Relaxed structures: Cmcm Pd3Te2(010) on I4/mmm NbPd3(001)

1 cell of Pd3Te2(010) on 2 of NbPd3(001), with [100] along [100]; the film is strained by +0.5% and −2.2% in the plane and +1.0% along its normal. The learned potential PET-MAD placed the film on the substrate, for up to three pairs of terminations. DFT then relaxed up to 6 Å on each side of the interface, with the rest of the substrate held and the rest of the film rigid, and the same atoms of each slab alone.

The interface (6 Nb, 30 Pd and 8 Te atoms), relaxed in r2SCAN+rVV10:
44
Lattice="3.8963 0 0 0 7.7926 0 0 0 36" pbc="T T F"
Pd 1.95 0.003 6.574
Pd 0.002 1.951 6.574
Pd 1.95 3.899 6.574
Pd 0.002 5.847 6.574
Nb 0.003 0.004 8.422
Pd 1.947 1.95 8.442
Nb 0.003 3.9 8.422
Pd 1.947 5.847 8.442
Pd 1.95 0.001 10.449
Pd 0.002 1.949 10.45
Pd 1.95 3.897 10.449
Pd 0.002 5.845 10.45
Pd 0.001 0 12.432
Nb 1.95 1.962 12.414
Pd 0.001 3.896 12.427
Nb 1.95 5.83 12.414
Pd 1.95 -0.001 14.432
Pd 0.001 1.98 14.437
Pd 0.001 5.811 14.437
Pd 1.949 3.895 14.49
Nb 0.002 7.791 16.232
Pd 1.948 1.954 16.504
Nb 0.001 3.895 16.493
Pd 1.948 5.835 16.502
Pd 0 1.399 18.41
Pd 0 6.382 18.407
Te 3.895 3.89 19.367
Te 1.948 7.784 19.637
Pd 1.947 2.479 20.704
Pd 1.947 5.296 20.704
Pd 1.945 7.784 22.331
Te 3.893 1.945 22.754
Te 3.895 5.83 22.755
Pd 1.945 3.887 23.233
Pd 1.942 1.42 24.816
Pd 1.95 6.356 24.817
Te 1.945 3.887 25.898
Te 3.896 7.785 26.023
Pd 3.894 2.435 27.128
Pd 3.89 5.342 27.124
Pd 0.004 7.785 28.665
Te 1.951 1.95 29.242
Te 1.954 5.826 29.231
Pd 0.004 3.889 29.435

The strained slab of Cmcm Pd3Te2(010) alone (12 Pd and 8 Te atoms), relaxed in r2SCAN+rVV10:
20
Lattice="3.8963 0 0 0 7.7926 0 0 0 24" pbc="T T F"
Pd 0.001 1.399 6.63
Pd 0 6.373 6.631
Te 3.894 3.886 7.262
Te 1.949 7.783 7.522
Pd 1.946 2.478 8.631
Pd 1.946 5.294 8.631
Pd 1.946 7.782 10.22
Te 3.894 1.949 10.66
Te 0 5.822 10.66
Pd 1.946 3.886 11.142
Pd 1.943 1.417 12.722
Pd 1.951 6.353 12.723
Te 1.946 3.884 13.804
Te 0 7.782 13.929
Pd 3.895 2.432 15.034
Pd 3.891 5.34 15.029
Pd 0.005 7.782 16.571
Te 1.952 1.948 17.147
Te 1.955 5.823 17.137
Pd 0.005 3.886 17.341

The interface (6 Nb, 30 Pd and 8 Te atoms), relaxed in r2SCAN+rVV10:
44
Lattice="3.8963 0 0 0 7.7926 0 0 0 35.84" pbc="T T F"
Pd 1.95 0.003 6.691
Pd 0.002 1.951 6.692
Pd 1.95 3.899 6.691
Pd 0.002 5.847 6.692
Nb 0.003 0.004 8.54
Nb 0.003 3.9 8.54
Pd 1.947 1.95 8.559
Pd 1.947 5.847 8.559
Pd 1.95 0.001 10.566
Pd 0.002 1.949 10.567
Pd 1.95 3.897 10.566
Pd 0.002 5.845 10.567
Nb 1.95 1.949 12.536
Nb 1.95 5.843 12.536
Pd 0.001 0 12.558
Pd 0.001 3.896 12.555
Pd 0.001 1.954 14.549
Pd 0.001 5.838 14.549
Pd 1.949 0 14.553
Pd 1.949 3.896 14.569
Nb 0.002 7.791 16.441
Nb 0.001 3.895 16.506
Pd 1.949 1.997 16.644
Pd 1.948 5.793 16.643
Pd 1.954 7.79 18.521
Te 0.004 1.95 18.712
Te 0.004 5.837 18.71
Pd 1.952 3.894 18.941
Pd 1.942 1.429 20.94
Pd 1.942 6.349 20.935
Te 1.942 3.889 21.829
Te 3.89 7.784 22.064
Pd 3.889 2.474 23.102
Pd 3.889 5.302 23.101
Pd 3.894 7.785 24.703
Te 1.946 1.922 25.186
Te 1.946 5.852 25.183
Pd 3.895 3.888 25.619
Pd 3.885 1.385 27.199
Pd 3.887 6.393 27.196
Te 3.894 3.889 28.29
Te 1.936 7.785 28.597
Pd 1.947 2.489 29.175
Pd 1.948 5.288 29.174

The strained slab of Cmcm Pd3Te2(010) alone (12 Pd and 8 Te atoms), relaxed in r2SCAN+rVV10:
20
Lattice="3.8963 0 0 0 7.7926 0 0 0 24" pbc="T T F"
Pd 2.162 7.784 6.629
Te 0.19 1.939 6.821
Te 0.19 5.835 6.82
Pd 2.151 3.885 7.395
Pd 1.917 1.44 8.969
Pd 1.916 6.33 8.966
Te 1.952 3.885 10.07
Te 3.876 7.779 10.177
Pd 3.883 2.47 11.286
Pd 3.882 5.296 11.287
Pd 0.003 7.78 12.858
Te 1.952 1.917 13.341
Te 1.951 5.846 13.339
Pd 0.004 3.883 13.774
Pd 3.891 1.38 15.355
Pd 3.893 6.388 15.352
Te 0.003 3.883 16.445
Te 1.942 7.779 16.753
Pd 1.953 2.484 17.33
Pd 1.954 5.283 17.329

The interface (6 Nb, 30 Pd and 8 Te atoms), relaxed in r2SCAN+rVV10:
44
Lattice="3.8963 0 0 0 7.7926 0 0 0 38.4" pbc="T T F"
Pd 1.95 0.003 7.182
Pd 0.002 1.951 7.182
Pd 1.95 3.899 7.182
Pd 0.002 5.847 7.182
Nb 0.003 0.004 9.03
Pd 1.947 1.95 9.05
Nb 0.003 3.9 9.03
Pd 1.947 5.847 9.05
Pd 1.95 0.001 11.057
Pd 0.002 1.949 11.058
Pd 1.95 3.897 11.057
Pd 0.002 5.845 11.058
Pd 0.002 0.001 13.049
Nb 1.95 1.952 13.018
Pd 0.002 3.897 13.04
Nb 1.95 5.842 13.018
Pd 0.002 1.967 15.047
Pd 0.002 5.827 15.047
Pd 1.951 0.001 15.055
Pd 1.952 3.897 15.057
Nb 0.003 0.001 16.918
Nb 0.005 3.897 16.983
Pd 1.947 1.904 17.146
Pd 1.947 5.893 17.143
Pd 3.886 1.449 19.036
Pd 3.885 6.341 19.036
Te 1.963 3.901 19.057
Pd 1.953 0.003 20.715
Te 0.035 1.87 21.658
Te 0.035 5.935 21.659
Pd 1.974 3.902 21.954
Pd 1.986 1.387 23.516
Pd 1.986 6.416 23.518
Te 1.984 3.902 24.639
Te 0.036 0.006 24.831
Pd 0.038 2.48 25.847
Pd 0.036 5.324 25.846
Pd 0.018 0.007 27.427
Te 1.969 2.019 28.102
Te 1.969 5.781 28.103
Pd 0.019 3.901 28.335
Pd 0.022 1.378 29.861
Pd 0.022 6.431 29.858
Te 1.972 0.006 31.211

The strained slab of Cmcm Pd3Te2(010) alone (12 Pd and 8 Te atoms), relaxed in r2SCAN+rVV10:
20
Lattice="3.8963 0 0 0 7.7926 0 0 0 26.88" pbc="T T F"
Te 0.056 3.905 6.929
Pd 2.004 2.525 8.266
Pd 2.004 5.285 8.267
Pd 2.002 0.009 9.804
Te 0.055 1.897 10.05
Te 0.054 5.914 10.05
Pd 2.001 3.906 10.734
Pd 2.006 1.419 12.339
Pd 2.006 6.39 12.34
Te 2.004 3.904 13.346
Te 0.056 0.009 13.539
Pd 0.058 2.483 14.554
Pd 0.056 5.326 14.553
Pd 0.038 0.01 16.134
Te 1.989 2.022 16.809
Te 1.989 5.784 16.81
Pd 0.039 3.903 17.043
Pd 0.042 1.381 18.568
Pd 0.042 6.434 18.566
Te 1.992 0.009 19.919
